Relaxed structures from a DFT study of an adatom of Au on free-standing monolayer arsenene (buckled honeycomb)

They can include metastable forms and reference structures, such as a clean host or a free molecule. Learned potentials proposed many of the starting structures, and made any amorphous part.

A slab (As72Au, charge +2, net moment 1 μB), relaxed in r2SCAN+rVV10:
73
Lattice="21.371 0 0 -10.6855 18.5078 0 0 0 17" pbc="T T F"
As 1.874 3.137 6.985
As 19.501 3.137 6.987
As 10.687 18.396 6.983
As 5.405 3.067 7.348
As 15.971 3.067 7.349
As 0.002 6.322 7.32
As -6.977 18.42 7.316
As 6.982 18.42 7.319
As -3.58 6.22 7.366
As 3.584 6.22 7.367
As -8.862 15.377 7.381
As 8.866 15.377 7.383
As 8.924 3.067 7.499
As 12.451 3.067 7.499
As 7.141 6.178 7.46
As 10.687 6.167 7.496
As 14.233 6.178 7.458
As -5.339 9.27 7.545
As 5.343 9.27 7.549
As 8.903 9.26 7.523
As 12.471 9.26 7.521
As 10.687 12.325 7.492
As -5.297 15.386 7.546
As -3.515 18.472 7.519
As 3.521 18.472 7.521
As -1.781 9.294 7.554
As 1.786 9.294 7.555
As -7.104 12.327 7.553
As -3.547 12.334 7.629
As 3.553 12.334 7.633
As 7.108 12.327 7.557
As -1.764 15.4 7.642
As 1.77 15.4 7.644
As 5.302 15.386 7.55
As 0.003 18.479 7.585
As 0.003 12.341 7.66
As 1.719 1.068 8.3
As 19.656 1.068 8.303
As 0.002 4.041 8.316
As 3.512 4.079 8.6
As 17.862 4.079 8.601
As 10.688 16.531 8.616
As 5.334 1.054 8.786
As 16.041 1.055 8.789
As 7.102 4.118 8.822
As 14.272 4.119 8.822
As -1.788 7.167 8.807
As 1.791 7.166 8.809
As 5.336 7.169 8.85
As 16.038 7.17 8.847
As -7.143 16.467 8.808
As 7.147 16.468 8.812
As 8.901 1.051 8.927
As 12.473 1.051 8.928
As 10.687 4.127 8.889
As 8.902 7.199 8.884
As 12.471 7.199 8.883
As 7.135 10.282 8.942
As 10.687 10.301 8.906
As 14.239 10.283 8.938
As 8.923 13.405 8.871
As 12.452 13.404 8.868
As -3.568 10.268 8.977
As 0.001 10.262 8.993
As 3.571 10.267 8.981
As -5.355 13.376 8.977
As -1.785 13.37 9.048
As 5.358 13.376 8.982
As -3.572 16.472 8.969
As 0.001 16.471 9.025
As 3.575 16.472 8.972
As 1.787 13.37 9.05
Au 0.006 2.028 10.017

A slab (As72Au, charge +1), relaxed in r2SCAN+rVV10:
73
Lattice="21.371 0 0 -10.6855 18.5078 0 0 0 17" pbc="T T F"
As 3.661 0.059 6.992
As 21.271 0.059 6.996
As 12.466 15.313 6.996
As 1.78 3.259 7.347
As -5.195 15.341 7.347
As 8.758 15.342 7.349
As -1.801 3.149 7.407
As 5.362 3.149 7.402
As -7.08 12.295 7.407
As 10.643 12.295 7.406
As -3.498 18.497 7.404
As 7.061 18.498 7.408
As 8.921 3.097 7.524
As 16.013 3.097 7.528
As 12.467 9.24 7.527
As 12.467 3.083 7.578
As -3.555 6.197 7.601
As 0.001 6.23 7.613
As 3.56 6.23 7.611
As 7.117 6.198 7.597
As 10.681 6.176 7.576
As 14.252 6.176 7.578
As -5.318 9.251 7.601
As 8.88 9.251 7.599
As -3.511 12.314 7.615
As 7.074 12.315 7.613
As -1.731 15.397 7.614
As 5.294 15.397 7.614
As 0.019 18.493 7.6
As 3.544 18.493 7.602
As -1.762 9.268 7.708
As 5.324 9.269 7.705
As 1.781 15.405 7.708
As 1.781 9.278 7.752
As 0.017 12.332 7.753
As 3.545 12.333 7.753
As 1.782 0.96 8.3
As -7.185 16.491 8.303
As 10.749 16.491 8.306
As 5.281 0.996 8.619
As 19.652 0.996 8.625
As 12.467 13.442 8.624
As -0.006 4.081 8.836
As 3.569 4.081 8.833
As -5.377 13.383 8.836
As 8.939 13.383 8.836
As -3.59 16.479 8.834
As 7.152 16.478 8.837
As 8.87 1.035 8.887
As 16.063 1.035 8.89
As 7.109 4.085 8.885
As 10.678 4.112 8.939
As 14.254 4.112 8.941
As 17.824 4.085 8.89
As 12.466 7.209 8.94
As 10.705 10.314 8.888
As 14.228 10.314 8.889
As 12.466 1.044 8.976
As -1.79 7.179 9.028
As 1.782 7.171 9.049
As 5.352 7.179 9.025
As 8.915 7.195 8.974
As 16.018 7.195 8.977
As -3.585 10.288 9.029
As 7.147 10.288 9.026
As -0.014 16.474 9.028
As 3.576 16.474 9.029
As -0.01 10.279 9.132
As 3.573 10.279 9.131
As -1.806 13.385 9.051
As 1.781 13.383 9.132
As 5.369 13.385 9.05
Au -8.9 17.491 10.008

A slab (As72Au, charge +1), relaxed in r2SCAN+rVV10:
73
Lattice="21.371 0 0 -10.6855 18.5078 0 0 0 17" pbc="T T F"
As 0.122 0.07 6.991
As 17.732 0.066 6.996
As 8.924 15.321 7.002
As -1.756 3.271 7.345
As -8.734 15.351 7.343
As 3.648 0 7.398
As 1.824 3.161 7.406
As 16.034 3.159 7.399
As 7.102 12.305 7.425
As 10.75 12.305 7.409
As 5.219 15.35 7.366
As 3.524 18.505 7.407
As 5.38 3.109 7.521
As 12.475 3.107 7.514
As 8.925 9.252 7.531
As 8.927 3.093 7.565
As -3.534 6.243 7.613
As 0.025 6.243 7.625
As 3.578 6.211 7.613
As 7.14 6.189 7.578
As 10.713 6.188 7.566
As 14.279 6.209 7.59
As 5.34 9.264 7.621
As 12.515 9.263 7.594
As -7.048 12.325 7.61
As 3.536 12.325 7.642
As -5.269 15.406 7.608
As 1.758 15.405 7.629
As -3.52 18.502 7.591
As 0.007 18.501 7.596
As -5.297 9.28 7.707
As 1.787 9.281 7.734
As -1.754 15.413 7.712
As -1.753 9.289 7.768
As -3.517 12.342 7.76
As 0.01 12.342 7.775
As 19.613 0.971 8.297
As 7.211 16.503 8.314
As 10.648 16.501 8.301
As 1.743 1.005 8.618
As 16.113 1.009 8.621
As 8.931 13.453 8.633
As 0.029 4.088 8.838
As 17.825 4.091 8.831
As 12.458 13.394 8.833
As -7.127 16.489 8.828
As 3.614 16.493 8.848
As 5.332 1.044 8.879
As 12.524 1.048 8.882
As 3.571 4.092 8.89
As 7.142 4.121 8.933
As 10.716 4.123 8.926
As 14.285 4.096 8.877
As 8.931 7.217 8.937
As 7.171 10.323 8.905
As 10.692 10.323 8.889
As 5.404 13.396 8.859
As 8.928 1.056 8.965
As 1.814 7.186 9.046
As 5.38 7.202 8.988
As 12.48 7.204 8.965
As 16.041 7.189 9.023
As 14.247 10.299 9.024
As -5.346 13.397 9.049
As -3.554 16.487 9.023
As 0.037 16.488 9.033
As -1.759 7.18 9.06
As -3.552 10.29 9.14
As 3.611 10.298 9.056
As -1.76 13.396 9.145
As 1.83 13.399 9.075
As 0.033 10.29 9.156
Au 8.942 17.506 10.009

A slab (As72Au, charge +1), relaxed in r2SCAN+rVV10:
73
Lattice="21.371 0 0 -10.6855 18.5078 0 0 0 17" pbc="T T F"
As 1.854 3.13 6.993
As 19.467 3.131 6.996
As 10.661 18.384 6.997
As -0.025 6.329 7.341
As -7.001 18.413 7.343
As 6.952 18.412 7.346
As 5.381 3.061 7.403
As 15.941 3.06 7.404
As 3.557 6.22 7.402
As 17.765 6.219 7.403
As 8.837 15.365 7.405
As 12.484 15.366 7.404
As 7.115 6.168 7.524
As 14.207 6.168 7.524
As 10.661 12.31 7.524
As 8.898 3.056 7.599
As 12.423 3.056 7.599
As 10.661 6.153 7.576
As 8.875 9.246 7.576
As 12.446 9.246 7.575
As -1.805 9.301 7.608
As 1.755 9.301 7.609
As 5.311 9.268 7.598
As 16.01 9.269 7.597
As 7.074 12.322 7.598
As 14.248 12.322 7.597
As -5.317 15.385 7.61
As 5.268 15.385 7.611
As -3.537 18.468 7.611
As 3.488 18.468 7.611
As -3.568 12.339 7.704
As -0.025 12.348 7.749
As 3.518 12.339 7.705
As -0.025 18.476 7.706
As -1.788 15.403 7.75
As 1.739 15.403 7.751
As 1.696 1.054 8.303
As 19.627 1.054 8.305
As -0.024 4.032 8.301
As 3.475 4.067 8.619
As 17.846 4.067 8.621
As 10.66 16.512 8.623
As 5.289 1.041 8.832
As 16.031 1.041 8.834
As -1.811 7.151 8.83
As 1.762 7.151 8.83
As -7.182 16.455 8.832
As 7.133 16.454 8.834
As 7.064 4.105 8.886
As 14.257 4.106 8.886
As 5.303 7.156 8.885
As 8.873 7.183 8.938
As 12.449 7.183 8.938
As 16.019 7.156 8.885
As 10.661 10.28 8.938
As 8.9 13.385 8.886
As 12.422 13.385 8.886
As 8.865 1.037 9.026
As 12.456 1.037 9.026
As 10.661 4.114 8.975
As -3.596 10.25 9.024
As -0.025 10.242 9.046
As 3.546 10.249 9.025
As 7.109 10.266 8.974
As 14.212 10.266 8.973
As -5.391 13.359 9.025
As 5.341 13.359 9.025
As -3.613 16.456 9.048
As 3.563 16.456 9.048
As 1.767 13.35 9.129
As -1.816 13.35 9.129
As -0.025 16.453 9.13
Au -0.024 2.048 10.007

A slab (As72Au, net moment 1 μB), relaxed in r2SCAN+rVV10:
73
Lattice="21.371 0 0 -10.6855 18.5078 0 0 0 17" pbc="T T F"
As 3.585 0.015 6.979
As 7.133 0.004 7.046
As 17.799 0.004 7.043
As 21.348 0.015 6.977
As 5.349 3.092 7.046
As 19.583 3.092 7.043
As 1.781 3.182 6.969
As -0.013 6.182 7.04
As 3.573 6.182 7.041
As 1.78 9.257 7.038
As -3.558 12.324 7.039
As 0.001 12.339 7.038
As 3.559 12.339 7.038
As 7.118 12.324 7.038
As 10.683 12.331 7.04
As 14.249 12.331 7.041
As -5.258 15.377 6.968
As -1.765 15.429 7.042
As 5.325 15.429 7.04
As 8.819 15.376 6.965
As 12.466 15.399 6.975
As 10.69 0.004 7.081
As 14.241 0.004 7.079
As 8.909 3.089 7.088
As 12.465 3.089 7.101
As 16.022 3.089 7.085
As 7.127 6.174 7.079
As 10.688 6.169 7.1
As 14.244 6.169 7.099
As 17.804 6.174 7.077
As -5.342 9.25 7.076
As 8.903 9.249 7.076
As 12.466 9.249 7.083
As -1.786 9.253 7.052
As 5.347 9.252 7.052
As 1.78 15.43 7.054
As 1.78 1.014 8.32
As -7.139 16.461 8.319
As 10.699 16.461 8.316
As 5.333 1.024 8.401
As 8.898 1.023 8.444
As 16.034 1.023 8.441
As 19.599 1.024 8.398
As 0.009 4.122 8.391
As 3.551 4.122 8.393
As 7.114 4.113 8.443
As 17.818 4.112 8.441
As -1.779 7.209 8.432
As 1.78 7.199 8.404
As 5.339 7.21 8.433
As -3.552 10.281 8.432
As 0.002 10.285 8.41
As 3.559 10.285 8.41
As 7.113 10.281 8.431
As 10.682 10.293 8.438
As 14.25 10.293 8.439
As -5.331 13.373 8.39
As -1.782 13.368 8.405
As 1.78 13.365 8.411
As 5.342 13.368 8.404
As 8.892 13.373 8.389
As 12.466 13.379 8.395
As -3.561 16.44 8.393
As 0.007 16.445 8.435
As 3.554 16.445 8.434
As 7.121 16.44 8.39
As 12.466 1.026 8.461
As 10.683 4.113 8.471
As 14.25 4.113 8.47
As 8.901 7.201 8.459
As 12.466 7.203 8.469
As 16.031 7.201 8.457
Au -8.906 17.475 10.035

A slab (As72Au, charge +1), relaxed in HSE06:
73
Lattice="21.3954 0 0 -10.6977 18.5289 0 0 0 17" pbc="T T F"
As 3.667 0.057 6.966
As 21.298 0.056 6.97
As 12.481 15.329 6.971
As 1.785 3.254 7.337
As -5.203 15.361 7.348
As -1.798 3.152 7.387
As 5.369 3.153 7.383
As -7.083 12.308 7.389
As 10.653 12.308 7.39
As 8.775 15.362 7.353
As -3.499 18.513 7.389
As 7.069 18.513 7.393
As 8.933 3.098 7.501
As 16.034 3.098 7.504
As 10.694 6.181 7.549
As 12.483 9.249 7.501
As 12.483 3.083 7.552
As -3.554 6.204 7.581
As 0.005 6.235 7.604
As 3.565 6.235 7.603
As 7.125 6.204 7.579
As 14.272 6.181 7.55
As -5.319 9.261 7.581
As 8.89 9.261 7.581
As -3.513 12.33 7.61
As 7.083 12.331 7.611
As -1.733 15.412 7.612
As 5.304 15.412 7.614
As 0.021 18.51 7.585
As 3.55 18.51 7.587
As -1.76 9.279 7.7
As 5.331 9.279 7.699
As 1.786 15.419 7.705
As 1.785 9.286 7.751
As 0.02 12.345 7.755
As 3.551 12.345 7.755
As 1.785 0.952 8.271
As -7.199 16.512 8.276
As 10.771 16.513 8.282
As 5.288 0.995 8.59
As 19.678 0.995 8.594
As 12.483 13.456 8.594
As -0.006 4.08 8.818
As 3.577 4.08 8.816
As -5.385 13.394 8.825
As 8.956 13.393 8.827
As -3.591 16.501 8.826
As 7.161 16.501 8.83
As 8.883 1.037 8.863
As 16.082 1.037 8.866
As 7.12 4.088 8.858
As 10.693 4.116 8.907
As 14.272 4.116 8.908
As 17.846 4.088 8.861
As 8.928 7.2 8.946
As 12.483 7.215 8.907
As 16.037 7.2 8.947
As 10.721 10.321 8.862
As 14.245 10.322 8.861
As 12.483 1.046 8.952
As -1.792 7.184 9.01
As 1.786 7.175 9.039
As 5.363 7.183 9.009
As -3.59 10.297 9.012
As 7.16 10.296 9.012
As -1.807 13.399 9.045
As 5.378 13.398 9.047
As -0.012 16.495 9.016
As 3.582 16.494 9.018
As -0.01 10.288 9.125
As 3.58 10.288 9.125
As 1.785 13.397 9.128
Au -8.905 17.508 10.034

A slab (As72Au, net moment 1 μB), relaxed in HSE06:
73
Lattice="21.3954 0 0 -10.6977 18.5289 0 0 0 17" pbc="T T F"
As 3.583 0.011 6.945
As 21.379 0.01 6.943
As 1.783 3.172 6.94
As -5.276 15.399 6.933
As 8.841 15.398 6.933
As 12.48 15.421 6.941
As 7.135 -0.001 6.981
As 10.7 0 6.984
As 14.261 0 6.983
As 17.826 -0.001 6.979
As -1.783 3.092 6.982
As 5.349 3.092 6.985
As 8.915 3.089 6.992
As 12.48 3.09 6.991
As 16.046 3.088 6.989
As -3.567 6.178 6.986
As -0.008 6.181 6.973
As 3.574 6.181 6.975
As 7.132 6.178 6.99
As 10.698 6.175 6.992
As 14.262 6.175 6.991
As -5.348 9.262 6.984
As -1.786 9.262 6.964
As 1.783 9.263 6.958
As 5.352 9.261 6.967
As 8.913 9.261 6.987
As 12.48 9.263 6.989
As -7.129 12.35 6.977
As -3.566 12.342 6.966
As 7.131 12.342 6.969
As 10.694 12.35 6.978
As -0.001 12.352 6.954
As 3.567 12.352 6.955
As -1.775 15.445 6.967
As 1.783 15.444 6.962
As 5.34 15.445 6.967
As 1.782 1.009 8.287
As 5.346 1.027 8.341
As 16.046 1.026 8.348
As 19.614 1.027 8.339
As 0.002 4.13 8.338
As 3.562 4.13 8.34
As -1.784 7.218 8.342
As 1.782 7.209 8.329
As 5.349 7.218 8.346
As -3.556 10.288 8.339
As 0.001 10.295 8.32
As 3.564 10.295 8.322
As 7.122 10.288 8.342
As 10.695 10.296 8.349
As 14.266 10.296 8.348
As -5.336 13.378 8.331
As -1.781 13.38 8.322
As 1.783 13.38 8.319
As 5.346 13.381 8.324
As 8.902 13.378 8.332
As 12.48 13.385 8.336
As -7.148 16.478 8.283
As -3.556 16.46 8.333
As 0.01 16.464 8.339
As 3.555 16.464 8.339
As 7.122 16.46 8.332
As 10.713 16.478 8.282
As 8.915 1.025 8.351
As 12.481 1.028 8.351
As 7.129 4.118 8.354
As 10.698 4.117 8.357
As 14.263 4.117 8.356
As 17.831 4.118 8.35
As 8.915 7.206 8.355
As 12.481 7.206 8.356
As 16.047 7.206 8.352
Au -8.914 17.495 10.067

A slab (As72Au, charge -1), relaxed in r2SCAN+rVV10:
73
Lattice="21.371 0 0 -10.6855 18.5078 0 0 0 17" pbc="T T F"
As 0 12.321 6.722
As -1.797 15.434 6.721
As 1.799 15.434 6.721
As 7.099 0.036 6.843
As 10.686 0.03 6.778
As 14.274 0.036 6.844
As -1.797 9.215 6.844
As 1.798 9.216 6.842
As -3.585 12.324 6.779
As 3.587 12.324 6.777
As -5.385 15.428 6.842
As 5.386 15.428 6.841
As 8.898 3.1 6.904
As 12.476 3.1 6.906
As 0.001 6.196 6.935
As 5.353 9.24 6.902
As 16.02 9.239 6.905
As 7.141 12.338 6.901
As 14.231 12.338 6.902
As -7.096 18.494 6.924
As 7.097 18.494 6.927
As 5.305 3.096 7.012
As 16.068 3.096 7.017
As 3.551 6.132 7.013
As 17.82 6.131 7.017
As 7.118 6.166 6.973
As 10.686 6.179 6.953
As 14.255 6.165 6.976
As 8.914 9.249 6.951
As 12.458 9.249 6.952
As 10.686 12.348 6.971
As 8.932 15.453 7.01
As 12.439 15.453 7.01
As -0.001 0.035 7.239
As -1.751 3.067 7.243
As 1.751 3.068 7.239
As 0.001 10.3 8.145
As -1.771 13.374 8.085
As 1.772 13.374 8.084
As -3.548 16.444 8.144
As 0.001 16.441 8.084
As 3.549 16.444 8.143
As 8.93 1.001 8.203
As 12.442 1.001 8.204
As -3.55 10.316 8.204
As 3.551 10.317 8.202
As -5.307 13.359 8.203
As 5.308 13.358 8.201
As 5.356 0.988 8.295
As 16.015 0.987 8.297
As 7.14 4.098 8.326
As 10.686 4.096 8.283
As 14.232 4.098 8.33
As -1.752 7.232 8.3
As 1.754 7.233 8.298
As 5.339 7.22 8.326
As 8.907 7.199 8.328
As 12.465 7.199 8.329
As 16.034 7.22 8.33
As 7.11 10.291 8.28
As 10.686 10.282 8.326
As 14.262 10.291 8.282
As 8.883 13.362 8.324
As 12.489 13.362 8.324
As -7.081 16.461 8.293
As 7.081 16.461 8.294
As 3.598 4.135 8.47
As 17.773 4.134 8.476
As 10.686 16.41 8.468
As 1.82 1.005 8.589
As 19.551 1.004 8.592
As 0.002 4.158 8.593
Au 0.004 2.046 10.279

A slab (As72Au, charge -1), relaxed in HSE06:
73
Lattice="21.3954 0 0 -10.6977 18.5289 0 0 0 17" pbc="T T F"
As 10.698 0.027 6.715
As -3.591 12.338 6.717
As 0 12.329 6.665
As 3.59 12.338 6.717
As -1.803 15.452 6.664
As 1.803 15.451 6.664
As 7.097 0.037 6.802
As 14.298 0.036 6.8
As 8.904 3.102 6.844
As 12.492 3.103 6.844
As -1.798 9.216 6.802
As 1.798 9.216 6.802
As 5.356 9.247 6.846
As 16.039 9.247 6.846
As 7.151 12.354 6.846
As 14.245 12.354 6.847
As -5.398 15.451 6.803
As 5.398 15.451 6.802
As 0 6.196 6.926
As 7.121 6.169 6.916
As 10.698 6.185 6.884
As 14.274 6.17 6.916
As 8.923 9.26 6.885
As 12.473 9.26 6.885
As 10.698 12.365 6.918
As -7.112 18.517 6.924
As 7.113 18.518 6.924
As 5.305 3.094 6.983
As 16.09 3.094 6.981
As 3.549 6.134 6.983
As 17.846 6.135 6.982
As 8.942 15.475 6.983
As 12.453 15.475 6.984
As 0 0.04 7.236
As -1.748 3.067 7.235
As 1.748 3.067 7.236
As -1.774 13.387 8.018
As 1.774 13.387 8.018
As 0 16.46 8.017
As 8.943 1.002 8.139
As 12.453 1.002 8.138
As -3.557 10.331 8.14
As 0 10.312 8.092
As 3.557 10.331 8.14
As -5.312 13.37 8.141
As 5.312 13.37 8.14
As -3.55 16.46 8.091
As 3.55 16.46 8.09
As 10.698 4.102 8.211
As 7.119 10.301 8.213
As 14.276 10.301 8.213
As 5.37 0.99 8.27
As 16.024 0.99 8.269
As 7.153 4.104 8.27
As 14.243 4.104 8.27
As -1.76 7.243 8.27
As 1.76 7.243 8.27
As 5.348 7.229 8.271
As 8.918 7.207 8.255
As 12.478 7.207 8.255
As 16.047 7.229 8.271
As 10.698 10.29 8.256
As 8.893 13.37 8.272
As 12.502 13.37 8.272
As -7.087 16.471 8.271
As 7.087 16.471 8.27
As 3.609 4.141 8.443
As 17.787 4.141 8.441
As 10.698 16.421 8.443
As 1.819 1.007 8.584
As 19.575 1.007 8.582
As 0 4.16 8.583
Au 0.001 2.056 10.336

A slab (As72Au, charge -2, net moment 1 μB), relaxed in r2SCAN+rVV10:
73
Lattice="21.371 0 0 -10.6855 18.5078 0 0 0 17" pbc="T T F"
As -1.782 9.261 6.693
As -3.56 12.34 6.692
As -0.004 12.34 6.69
As 0.02 6.13 6.815
As 17.787 6.131 6.816
As 1.81 9.238 6.773
As 15.997 9.239 6.776
As 3.609 12.343 6.812
As 14.199 12.343 6.816
As -5.372 15.464 6.812
As -1.783 15.46 6.77
As 1.808 15.465 6.81
As 7.116 0.012 6.89
As 10.69 0.012 6.89
As -1.781 3.096 6.924
As 5.31 3.068 6.933
As 8.904 3.09 6.893
As 12.498 3.068 6.935
As 3.567 6.161 6.894
As 7.126 6.171 6.895
As 10.682 6.171 6.896
As 14.24 6.162 6.897
As 5.355 9.258 6.895
As 8.904 9.296 6.94
As 12.453 9.257 6.898
As -8.896 15.419 6.919
As 5.333 15.419 6.913
As 3.517 0.032 6.998
As 14.291 0.033 6.997
As 1.786 3.034 7
As 16.022 3.034 7.001
As 7.174 12.364 7.003
As 10.635 12.364 7.005
As 8.905 15.465 7.269
As 7.159 18.49 7.266
As 10.65 18.49 7.267
As -1.782 7.209 8.105
As -3.533 10.303 8.067
As -0.03 10.303 8.065
As -1.781 13.336 8.065
As -5.337 13.366 8.104
As 1.774 13.366 8.1
As 1.764 7.23 8.188
As 16.043 7.23 8.191
As 3.526 10.283 8.188
As 14.281 10.283 8.191
As -3.545 16.424 8.184
As -0.02 16.424 8.183
As 5.343 1.029 8.307
As 8.903 1.024 8.251
As 12.464 1.028 8.307
As 3.562 4.116 8.31
As 7.134 4.122 8.26
As 10.672 4.121 8.261
As 14.246 4.116 8.311
As -0.035 4.154 8.27
As 17.844 4.154 8.271
As 5.337 7.204 8.254
As 8.903 7.187 8.264
As 12.47 7.203 8.257
As 7.121 10.285 8.313
As 10.686 10.285 8.315
As 5.291 13.383 8.267
As 12.517 13.381 8.271
As -7.109 16.403 8.268
As 3.547 16.403 8.264
As 1.839 1.064 8.474
As 15.969 1.063 8.474
As 8.904 13.304 8.48
As 19.59 1.084 8.607
As 7.075 16.426 8.607
As 10.733 16.427 8.609
Au 8.899 17.477 10.31

A slab (As72Au, charge +1), relaxed in HSE06:
73
Lattice="21.3954 0 0 -10.6977 18.5289 0 0 0 17" pbc="T T F"
As 3.661 0.056 6.972
As 21.302 0.057 6.968
As 12.483 15.331 6.966
As 1.782 3.247 7.336
As -5.209 15.361 7.34
As 8.775 15.36 7.333
As -1.796 3.149 7.372
As 5.362 3.148 7.375
As -7.085 12.311 7.372
As 10.653 12.311 7.369
As -3.508 18.51 7.378
As 7.073 18.511 7.371
As 8.926 3.094 7.472
As 12.48 3.08 7.51
As 16.035 3.095 7.469
As -3.556 6.201 7.549
As 7.122 6.2 7.549
As 10.69 6.18 7.509
As 14.27 6.18 7.509
As -5.322 9.261 7.549
As 8.888 9.26 7.546
As 12.481 9.251 7.467
As 3.549 18.508 7.549
As 0.004 6.228 7.582
As 3.562 6.228 7.581
As -3.519 12.33 7.584
As 7.084 12.33 7.579
As -1.741 15.412 7.586
As 5.305 15.412 7.58
As 0.016 18.508 7.552
As -1.764 9.276 7.665
As 1.782 9.283 7.714
As 5.329 9.275 7.662
As 0.015 12.344 7.716
As 3.55 12.344 7.714
As 1.782 15.419 7.666
As 1.783 0.95 8.282
As -7.201 16.509 8.278
As 10.766 16.509 8.272
As 5.288 0.995 8.589
As 19.672 0.995 8.584
As 12.48 13.452 8.581
As 8.884 1.036 8.838
As 16.077 1.035 8.833
As -0.011 4.082 8.808
As 3.576 4.082 8.808
As 7.122 4.089 8.836
As 17.839 4.088 8.834
As 10.718 10.317 8.831
As 14.242 10.317 8.833
As -5.386 13.389 8.811
As 8.951 13.39 8.805
As -3.592 16.497 8.814
As 7.158 16.497 8.806
As 12.481 1.045 8.913
As 10.693 4.115 8.867
As 14.268 4.115 8.866
As 8.928 7.198 8.91
As 12.48 7.211 8.865
As 16.033 7.198 8.911
As -1.796 7.184 8.98
As 1.783 7.178 9.011
As 5.361 7.184 8.978
As -3.591 10.293 8.981
As 7.157 10.294 8.977
As -1.808 13.396 9.015
As 5.374 13.396 9.01
As -0.012 16.492 8.983
As 3.579 16.492 8.979
As -0.012 10.287 9.087
As 3.578 10.287 9.085
As 1.783 13.396 9.087
Au -8.92 17.488 10.034

A slab (As72Au, net moment 1 μB), relaxed in HSE06:
73
Lattice="21.3954 0 0 -10.6977 18.5289 0 0 0 17" pbc="T T F"
As 3.587 0.013 6.943
As 21.38 0.013 6.943
As 1.785 3.176 6.937
As -5.272 15.4 6.936
As 8.843 15.4 6.936
As 12.483 15.422 6.942
As 7.14 0.002 6.986
As 10.703 0.003 6.997
As 14.263 0.003 6.996
As 17.827 0.002 6.985
As -1.783 3.095 6.986
As 5.354 3.095 6.987
As 8.92 3.091 7.004
As 12.483 3.093 7.009
As 16.047 3.091 7.004
As -3.566 6.18 6.998
As -0.007 6.184 6.975
As 3.578 6.184 6.975
As 7.137 6.18 6.998
As 10.702 6.177 7.009
As 14.264 6.177 7.009
As -5.346 9.263 6.998
As -1.785 9.263 6.972
As 1.785 9.265 6.96
As 5.356 9.263 6.972
As 8.917 9.263 6.997
As 12.483 9.263 7.004
As -7.126 12.35 6.986
As -3.563 12.343 6.975
As 7.134 12.343 6.974
As 10.697 12.35 6.986
As 0.002 12.355 6.959
As 3.569 12.355 6.959
As -1.771 15.448 6.974
As 1.785 15.448 6.971
As 5.342 15.448 6.973
As 1.785 1.012 8.283
As 5.348 1.029 8.342
As 19.618 1.029 8.342
As 0.007 4.132 8.338
As 3.564 4.132 8.338
As -1.78 7.219 8.35
As 1.786 7.211 8.33
As 5.351 7.22 8.35
As -3.553 10.29 8.35
As 0.004 10.297 8.325
As 3.567 10.297 8.325
As 7.123 10.29 8.349
As -5.333 13.381 8.338
As -1.777 13.382 8.329
As 1.786 13.382 8.324
As 5.348 13.382 8.328
As 8.904 13.381 8.337
As 12.483 13.388 8.342
As -7.146 16.481 8.283
As -3.554 16.462 8.337
As 0.013 16.465 8.348
As 3.558 16.465 8.348
As 7.125 16.462 8.337
As 10.716 16.481 8.282
As 8.916 1.027 8.361
As 12.483 1.029 8.367
As 16.05 1.027 8.361
As 7.13 4.12 8.362
As 10.7 4.119 8.374
As 14.266 4.119 8.374
As 17.836 4.12 8.362
As 8.916 7.208 8.368
As 12.483 7.208 8.375
As 16.05 7.208 8.368
As 10.697 10.299 8.361
As 14.269 10.299 8.362
Au -8.913 17.499 10.064

A slab (As72Au, charge +1), relaxed in rev-vdW-DF2:
73
Lattice="21.5585 0 0 -10.7793 18.6702 0 0 0 17" pbc="T T F"
As 3.705 0.066 6.971
As 21.452 0.066 6.972
As 12.578 15.433 6.971
As -1.817 3.186 7.432
As 5.415 3.186 7.43
As 1.799 3.311 7.36
As -7.133 12.392 7.432
As 10.731 12.393 7.432
As -5.215 15.461 7.359
As 8.813 15.461 7.36
As -3.516 18.656 7.43
As 7.115 18.656 7.431
As 9.004 3.125 7.576
As 12.579 3.107 7.641
As 16.153 3.125 7.578
As 10.776 6.229 7.641
As 14.381 6.229 7.642
As 12.579 9.315 7.579
As -3.583 6.255 7.666
As 0.004 6.293 7.678
As 3.594 6.293 7.677
As 7.181 6.255 7.665
As -5.357 9.329 7.667
As 8.956 9.329 7.666
As -3.531 12.417 7.678
As 7.129 12.417 7.677
As -1.736 15.525 7.677
As 5.335 15.525 7.677
As 0.025 18.65 7.665
As 3.574 18.65 7.665
As -1.771 9.35 7.794
As 1.799 9.361 7.848
As 5.37 9.35 7.793
As 0.023 12.437 7.849
As 3.575 12.437 7.848
As 1.799 15.534 7.794
As 1.799 0.965 8.293
As -7.247 16.634 8.289
As 10.845 16.634 8.292
As 5.323 0.999 8.646
As 19.834 0.999 8.648
As 12.579 13.567 8.647
As -0.002 4.106 8.892
As 3.601 4.106 8.891
As -5.428 13.505 8.891
As 9.027 13.504 8.892
As -3.627 16.625 8.89
As 7.225 16.625 8.891
As 8.942 1.041 8.957
As 16.215 1.041 8.958
As 7.169 4.112 8.957
As 10.772 4.145 9.024
As 14.384 4.145 9.025
As 17.988 4.112 8.959
As 12.578 7.274 9.025
As 10.805 10.411 8.959
As 14.351 10.411 8.959
As 12.578 1.053 9.066
As -1.804 7.235 9.126
As 5.402 7.235 9.125
As 8.997 7.256 9.066
As 16.16 7.256 9.067
As -3.62 10.38 9.126
As 7.218 10.38 9.125
As -0.017 16.621 9.125
As 3.615 16.62 9.125
As 1.799 7.224 9.15
As -1.827 13.505 9.151
As 5.425 13.505 9.151
As -0.011 10.366 9.253
As 3.609 10.366 9.252
As 1.799 13.502 9.253
Au -8.977 17.629 10.029
